Relaxed surfaces of ScCB2 (P42/mbc)

Miller indices refer to the conventional cell with roughly a = 6.7 Å, c = 6.8 Å. A slab's termination, or an adsorbate's site, needn't be the most stable one. Unless it was free, the lattice is the bulk crystal's, which may come from another functional.

A (001) slab (32 B, 16 C and 16 Sc atoms), relaxed in r2SCAN with the first 44 atoms held:
64
Lattice="6.6263 0 0 0 6.6263 0 0 0 26.7938" pbc="T T F"
B 0.954 0.219 6.228
B 4.267 3.094 6.228
B 2.359 3.532 6.228
B 5.672 6.408 6.228
B 2.698 0.634 6.312
C 6.352 1.201 6.298
C 3.039 2.112 6.298
B 6.011 2.679 6.312
B 0.615 3.947 6.312
C 3.587 4.514 6.298
C 0.274 5.426 6.298
B 3.929 5.992 6.312
Sc 4.576 1.232 7.834
Sc 1.263 2.082 7.834
Sc 5.364 4.545 7.834
Sc 2.051 5.395 7.834
C 1.187 0.266 9.598
B 2.704 0.638 9.598
B 6.406 1.014 9.598
B 3.092 2.299 9.598
B 6.017 2.675 9.598
C 4.501 3.047 9.598
C 2.126 3.579 9.598
B 0.609 3.951 9.598
B 3.534 4.327 9.598
B 0.221 5.613 9.598
B 3.923 5.988 9.598
C 5.439 6.36 9.598
Sc 4.589 1.276 11.297
Sc 1.276 2.037 11.297
Sc 5.35 4.589 11.297
Sc 2.037 5.35 11.297
B 1.014 0.221 12.996
B 2.675 0.609 12.996
C 6.36 1.187 12.996
C 3.047 2.126 12.996
B 5.988 2.704 12.996
B 4.327 3.092 12.996
B 2.299 3.534 12.996
B 0.638 3.923 12.996
C 3.579 4.501 12.996
C 0.266 5.439 12.996
B 3.951 6.017 12.996
B 5.613 6.406 12.996
Sc 4.586 1.28 14.678
Sc 1.272 2.034 14.678
Sc 5.354 4.593 14.678
Sc 2.041 5.347 14.678
C 1.194 0.273 16.444
B 2.71 0.638 16.407
B 6.409 1.011 16.415
B 3.096 2.302 16.415
B 6.023 2.675 16.407
C 4.507 3.04 16.444
C 2.119 3.586 16.444
B 0.603 3.951 16.407
B 3.53 4.324 16.415
B 0.217 5.616 16.415
B 3.916 5.988 16.407
C 5.432 6.353 16.444
Sc 4.598 1.254 18.014
Sc 1.285 2.059 18.014
Sc 5.341 4.567 18.014
Sc 2.028 5.372 18.014

A (001) slab with H added as an adsorbate (32 B, 16 C, 1 H and 16 Sc atoms), relaxed in r2SCAN with the first 44 atoms held:
65
Lattice="6.6263 0 0 0 6.6263 0 0 0 26.7938" pbc="T T F"
B 0.954 0.219 6.228
B 4.267 3.094 6.228
B 2.359 3.532 6.228
B 5.672 6.408 6.228
B 2.698 0.634 6.312
C 6.352 1.201 6.298
C 3.039 2.112 6.298
B 6.011 2.679 6.312
B 0.615 3.947 6.312
C 3.587 4.514 6.298
C 0.274 5.426 6.298
B 3.929 5.992 6.312
Sc 4.576 1.232 7.834
Sc 1.263 2.082 7.834
Sc 5.364 4.545 7.834
Sc 2.051 5.395 7.834
C 1.187 0.266 9.598
B 2.704 0.638 9.598
B 6.406 1.014 9.598
B 3.092 2.299 9.598
B 6.017 2.675 9.598
C 4.501 3.047 9.598
C 2.126 3.579 9.598
B 0.609 3.951 9.598
B 3.534 4.327 9.598
B 0.221 5.613 9.598
B 3.923 5.988 9.598
C 5.439 6.36 9.598
Sc 4.589 1.276 11.297
Sc 1.276 2.037 11.297
Sc 5.35 4.589 11.297
Sc 2.037 5.35 11.297
B 1.014 0.221 12.996
B 2.675 0.609 12.996
C 6.36 1.187 12.996
C 3.047 2.126 12.996
B 5.988 2.704 12.996
B 4.327 3.092 12.996
B 2.299 3.534 12.996
B 0.638 3.923 12.996
C 3.579 4.501 12.996
C 0.266 5.439 12.996
B 3.951 6.017 12.996
B 5.613 6.406 12.996
Sc 4.583 1.279 14.674
Sc 1.277 2.03 14.675
Sc 5.351 4.598 14.673
Sc 2.044 5.347 14.681
B 6.024 2.671 16.334
B 2.712 0.641 16.43
B 6.407 1.007 16.416
C 4.509 3.035 16.439
C 2.121 3.583 16.435
B 0.603 3.947 16.403
B 3.532 4.322 16.384
B 0.214 5.616 16.431
B 3.922 5.984 16.426
C 1.195 0.273 16.458
B 3.096 2.3 16.459
C 5.434 6.348 16.459
Sc 4.659 1.286 18.031
Sc 1.194 2.076 18.011
Sc 5.343 4.481 18.014
Sc 2.064 5.385 17.998
H 5.956 2.662 19.025

A (001) slab with H added as an adsorbate (32 B, 16 C, 1 H and 16 Sc atoms), relaxed in r2SCAN with the first 44 atoms held:
65
Lattice="6.6263 0 0 0 6.6263 0 0 0 26.7938" pbc="T T F"
B 0.954 0.219 6.228
B 4.267 3.094 6.228
B 2.359 3.532 6.228
B 5.672 6.408 6.228
B 2.698 0.634 6.312
C 6.352 1.201 6.298
C 3.039 2.112 6.298
B 6.011 2.679 6.312
B 0.615 3.947 6.312
C 3.587 4.514 6.298
C 0.274 5.426 6.298
B 3.929 5.992 6.312
Sc 4.576 1.232 7.834
Sc 1.263 2.082 7.834
Sc 5.364 4.545 7.834
Sc 2.051 5.395 7.834
C 1.187 0.266 9.598
B 2.704 0.638 9.598
B 6.406 1.014 9.598
B 3.092 2.299 9.598
B 6.017 2.675 9.598
C 4.501 3.047 9.598
C 2.126 3.579 9.598
B 0.609 3.951 9.598
B 3.534 4.327 9.598
B 0.221 5.613 9.598
B 3.923 5.988 9.598
C 5.439 6.36 9.598
Sc 4.589 1.276 11.297
Sc 1.276 2.037 11.297
Sc 5.35 4.589 11.297
Sc 2.037 5.35 11.297
B 1.014 0.221 12.996
B 2.675 0.609 12.996
C 6.36 1.187 12.996
C 3.047 2.126 12.996
B 5.988 2.704 12.996
B 4.327 3.092 12.996
B 2.299 3.534 12.996
B 0.638 3.923 12.996
C 3.579 4.501 12.996
C 0.266 5.439 12.996
B 3.951 6.017 12.996
B 5.613 6.406 12.996
Sc 4.59 1.286 14.67
Sc 1.272 2.035 14.679
Sc 5.354 4.591 14.679
Sc 2.036 5.34 14.67
B 2.709 0.639 16.369
B 6.41 1.012 16.418
B 3.096 2.303 16.431
B 6.023 2.673 16.419
C 4.507 3.038 16.449
C 2.119 3.588 16.449
B 0.603 3.953 16.419
B 3.531 4.323 16.431
B 0.216 5.614 16.418
B 3.917 5.987 16.369
C 1.193 0.274 16.451
C 5.433 6.352 16.451
Sc 4.569 1.225 18.003
Sc 1.281 2.066 18.013
Sc 5.346 4.56 18.013
Sc 2.057 5.401 18.003
H 3.313 0 19.12

A (001) slab with CO added as an adsorbate (32 B, 17 C, 1 O and 16 Sc atoms), relaxed in r2SCAN with the first 44 atoms held:
66
Lattice="6.6263 0 0 0 6.6263 0 0 0 26.7938" pbc="T T F"
B 0.954 0.219 6.228
B 4.267 3.094 6.228
B 2.359 3.532 6.228
B 5.672 6.408 6.228
B 2.698 0.634 6.312
C 6.352 1.201 6.298
C 3.039 2.112 6.298
B 6.011 2.679 6.312
B 0.615 3.947 6.312
C 3.587 4.514 6.298
C 0.274 5.426 6.298
B 3.929 5.992 6.312
Sc 4.576 1.232 7.834
Sc 1.263 2.082 7.834
Sc 5.364 4.545 7.834
Sc 2.051 5.395 7.834
C 1.187 0.266 9.598
B 2.704 0.638 9.598
B 6.406 1.014 9.598
B 3.092 2.299 9.598
B 6.017 2.675 9.598
C 4.501 3.047 9.598
C 2.126 3.579 9.598
B 0.609 3.951 9.598
B 3.534 4.327 9.598
B 0.221 5.613 9.598
B 3.923 5.988 9.598
C 5.439 6.36 9.598
Sc 4.589 1.276 11.297
Sc 1.276 2.037 11.297
Sc 5.35 4.589 11.297
Sc 2.037 5.35 11.297
B 1.014 0.221 12.996
B 2.675 0.609 12.996
C 6.36 1.187 12.996
C 3.047 2.126 12.996
B 5.988 2.704 12.996
B 4.327 3.092 12.996
B 2.299 3.534 12.996
B 0.638 3.923 12.996
C 3.579 4.501 12.996
C 0.266 5.439 12.996
B 3.951 6.017 12.996
B 5.613 6.406 12.996
Sc 4.595 1.287 14.675
Sc 1.266 2.039 14.71
Sc 5.349 4.591 14.714
Sc 2.02 5.33 14.689
B 2.711 0.63 16.323
B 3.912 5.992 16.278
C 1.186 0.265 16.391
B 6.412 1.02 16.447
B 3.092 2.304 16.384
C 4.506 3.057 16.446
C 2.117 3.573 16.445
B 3.525 4.328 16.438
B 0.208 5.598 16.423
C 5.43 6.357 16.425
B 6.019 2.679 16.478
B 0.601 3.942 16.475
Sc 4.514 1.216 18.009
Sc 2.081 5.439 18.019
Sc 1.5 1.843 18.136
Sc 5.161 4.75 18.095
C 2.814 0.508 19.168
O 3.803 6.135 19.21

A (001) slab with CO added as an adsorbate (32 B, 17 C, 1 O and 16 Sc atoms), relaxed in r2SCAN with the first 44 atoms held:
66
Lattice="6.6263 0 0 0 6.6263 0 0 0 26.7938" pbc="T T F"
B 0.954 0.219 6.228
B 4.267 3.094 6.228
B 2.359 3.532 6.228
B 5.672 6.408 6.228
B 2.698 0.634 6.312
C 6.352 1.201 6.298
C 3.039 2.112 6.298
B 6.011 2.679 6.312
B 0.615 3.947 6.312
C 3.587 4.514 6.298
C 0.274 5.426 6.298
B 3.929 5.992 6.312
Sc 4.576 1.232 7.834
Sc 1.263 2.082 7.834
Sc 5.364 4.545 7.834
Sc 2.051 5.395 7.834
C 1.187 0.266 9.598
B 2.704 0.638 9.598
B 6.406 1.014 9.598
B 3.092 2.299 9.598
B 6.017 2.675 9.598
C 4.501 3.047 9.598
C 2.126 3.579 9.598
B 0.609 3.951 9.598
B 3.534 4.327 9.598
B 0.221 5.613 9.598
B 3.923 5.988 9.598
C 5.439 6.36 9.598
Sc 4.589 1.276 11.297
Sc 1.276 2.037 11.297
Sc 5.35 4.589 11.297
Sc 2.037 5.35 11.297
B 1.014 0.221 12.996
B 2.675 0.609 12.996
C 6.36 1.187 12.996
C 3.047 2.126 12.996
B 5.988 2.704 12.996
B 4.327 3.092 12.996
B 2.299 3.534 12.996
B 0.638 3.923 12.996
C 3.579 4.501 12.996
C 0.266 5.439 12.996
B 3.951 6.017 12.996
B 5.613 6.406 12.996
Sc 4.578 1.28 14.693
Sc 1.282 2.049 14.688
Sc 5.348 4.588 14.703
Sc 2.046 5.335 14.698
B 6.412 1.003 16.284
C 5.428 6.36 16.31
C 1.192 0.266 16.369
B 2.714 0.631 16.437
B 3.113 2.289 16.448
B 6.02 2.665 16.398
C 4.506 3.025 16.426
C 2.124 3.583 16.441
B 0.604 3.944 16.386
B 0.209 5.62 16.41
B 3.915 5.976 16.431
B 3.522 4.314 16.476
Sc 1.246 2.042 17.992
Sc 5.387 4.556 18.033
Sc 4.834 1.058 18.08
Sc 1.818 5.451 18.092
C 6.362 6.067 19.037
O 0.353 0.587 19.121

A (001) slab (32 B, 16 C and 16 Sc atoms), relaxed in HSE06+D4 with the first 44 atoms held:
64
Lattice="6.6263 0 0 0 6.6263 0 0 0 26.7938" pbc="T T F"
B 0.954 0.219 6.228
B 4.267 3.094 6.228
B 2.359 3.532 6.228
B 5.672 6.408 6.228
B 2.698 0.634 6.312
C 6.352 1.201 6.298
C 3.039 2.112 6.298
B 6.011 2.679 6.312
B 0.615 3.947 6.312
C 3.587 4.514 6.298
C 0.274 5.426 6.298
B 3.929 5.992 6.312
Sc 4.576 1.232 7.834
Sc 1.263 2.082 7.834
Sc 5.364 4.545 7.834
Sc 2.051 5.395 7.834
C 1.187 0.266 9.598
B 2.704 0.638 9.598
B 6.406 1.014 9.598
B 3.092 2.299 9.598
B 6.017 2.675 9.598
C 4.501 3.047 9.598
C 2.126 3.579 9.598
B 0.609 3.951 9.598
B 3.534 4.327 9.598
B 0.221 5.613 9.598
B 3.923 5.988 9.598
C 5.439 6.36 9.598
Sc 4.589 1.276 11.297
Sc 1.276 2.037 11.297
Sc 5.35 4.589 11.297
Sc 2.037 5.35 11.297
B 1.014 0.221 12.996
B 2.675 0.609 12.996
C 6.36 1.187 12.996
C 3.047 2.126 12.996
B 5.988 2.704 12.996
B 4.327 3.092 12.996
B 2.299 3.534 12.996
B 0.638 3.923 12.996
C 3.579 4.501 12.996
C 0.266 5.439 12.996
B 3.951 6.017 12.996
B 5.613 6.406 12.996
Sc 4.59 1.285 14.637
Sc 1.277 2.028 14.637
Sc 5.349 4.598 14.637
Sc 2.036 5.341 14.637
B 2.71 0.642 16.325
B 6.41 1.013 16.341
B 3.097 2.3 16.341
B 6.023 2.671 16.325
B 0.603 3.955 16.325
B 3.53 4.326 16.341
B 0.217 5.613 16.341
B 3.916 5.984 16.325
C 1.193 0.273 16.377
C 4.506 3.04 16.377
C 2.12 3.586 16.377
C 5.433 6.353 16.377
Sc 4.603 1.258 17.931
Sc 1.29 2.055 17.931
Sc 5.336 4.571 17.931
Sc 2.023 5.368 17.931

A (001) slab with CO added as an adsorbate (32 B, 17 C, 1 O and 16 Sc atoms), relaxed in HSE06+D4 with the first 44 atoms held:
66
Lattice="6.6263 0 0 0 6.6263 0 0 0 26.7938" pbc="T T F"
B 0.954 0.219 6.228
B 4.267 3.094 6.228
B 2.359 3.532 6.228
B 5.672 6.408 6.228
B 2.698 0.634 6.312
C 6.352 1.201 6.298
C 3.039 2.112 6.298
B 6.011 2.679 6.312
B 0.615 3.947 6.312
C 3.587 4.514 6.298
C 0.274 5.426 6.298
B 3.929 5.992 6.312
Sc 4.576 1.232 7.834
Sc 1.263 2.082 7.834
Sc 5.364 4.545 7.834
Sc 2.051 5.395 7.834
C 1.187 0.266 9.598
B 2.704 0.638 9.598
B 6.406 1.014 9.598
B 3.092 2.299 9.598
B 6.017 2.675 9.598
C 4.501 3.047 9.598
C 2.126 3.579 9.598
B 0.609 3.951 9.598
B 3.534 4.327 9.598
B 0.221 5.613 9.598
B 3.923 5.988 9.598
C 5.439 6.36 9.598
Sc 4.589 1.276 11.297
Sc 1.276 2.037 11.297
Sc 5.35 4.589 11.297
Sc 2.037 5.35 11.297
B 1.014 0.221 12.996
B 2.675 0.609 12.996
C 6.36 1.187 12.996
C 3.047 2.126 12.996
B 5.988 2.704 12.996
B 4.327 3.092 12.996
B 2.299 3.534 12.996
B 0.638 3.923 12.996
C 3.579 4.501 12.996
C 0.266 5.439 12.996
B 3.951 6.017 12.996
B 5.613 6.406 12.996
Sc 4.601 1.29 14.635
Sc 2.012 5.329 14.647
Sc 1.272 2.038 14.668
Sc 5.343 4.588 14.671
B 3.912 5.987 16.199
C 1.183 0.261 16.309
B 2.71 0.629 16.251
B 3.089 2.3 16.309
B 0.21 5.595 16.343
C 5.431 6.356 16.342
B 6.41 1.019 16.37
B 6.018 2.674 16.394
C 4.504 3.057 16.359
C 2.119 3.57 16.367
B 0.602 3.941 16.389
B 3.527 4.326 16.351
Sc 4.507 1.212 17.918
Sc 2.085 5.436 17.927
Sc 5.163 4.752 17.999
Sc 1.509 1.821 18.054
C 2.817 0.496 19.048
O 3.811 6.128 19.097

A (001) slab with CO added as an adsorbate (32 B, 17 C, 1 O and 16 Sc atoms), relaxed in HSE06+D4 with the first 44 atoms held:
66
Lattice="6.6263 0 0 0 6.6263 0 0 0 26.7938" pbc="T T F"
B 0.954 0.219 6.228
B 4.267 3.094 6.228
B 2.359 3.532 6.228
B 5.672 6.408 6.228
B 2.698 0.634 6.312
C 6.352 1.201 6.298
C 3.039 2.112 6.298
B 6.011 2.679 6.312
B 0.615 3.947 6.312
C 3.587 4.514 6.298
C 0.274 5.426 6.298
B 3.929 5.992 6.312
Sc 4.576 1.232 7.834
Sc 1.263 2.082 7.834
Sc 5.364 4.545 7.834
Sc 2.051 5.395 7.834
C 1.187 0.266 9.598
B 2.704 0.638 9.598
B 6.406 1.014 9.598
B 3.092 2.299 9.598
B 6.017 2.675 9.598
C 4.501 3.047 9.598
C 2.126 3.579 9.598
B 0.609 3.951 9.598
B 3.534 4.327 9.598
B 0.221 5.613 9.598
B 3.923 5.988 9.598
C 5.439 6.36 9.598
Sc 4.589 1.276 11.297
Sc 1.276 2.037 11.297
Sc 5.35 4.589 11.297
Sc 2.037 5.35 11.297
B 1.014 0.221 12.996
B 2.675 0.609 12.996
C 6.36 1.187 12.996
C 3.047 2.126 12.996
B 5.988 2.704 12.996
B 4.327 3.092 12.996
B 2.299 3.534 12.996
B 0.638 3.923 12.996
C 3.579 4.501 12.996
C 0.266 5.439 12.996
B 3.951 6.017 12.996
B 5.613 6.406 12.996
Sc 4.581 1.281 14.649
Sc 1.289 2.046 14.644
Sc 5.344 4.591 14.658
Sc 2.04 5.331 14.652
B 6.411 1 16.206
C 5.428 6.36 16.242
C 1.191 0.267 16.298
B 2.713 0.632 16.346
B 6.021 2.659 16.308
B 0.604 3.943 16.303
B 3.915 5.971 16.345
B 3.113 2.284 16.363
C 4.506 3.021 16.363
C 2.128 3.582 16.365
B 3.523 4.313 16.4
B 0.21 5.623 16.354
Sc 1.251 2.036 17.896
Sc 5.392 4.559 17.932
Sc 4.821 1.065 17.981
Sc 1.823 5.441 17.997
C 6.381 6.066 18.897
O 0.353 0.586 19.003
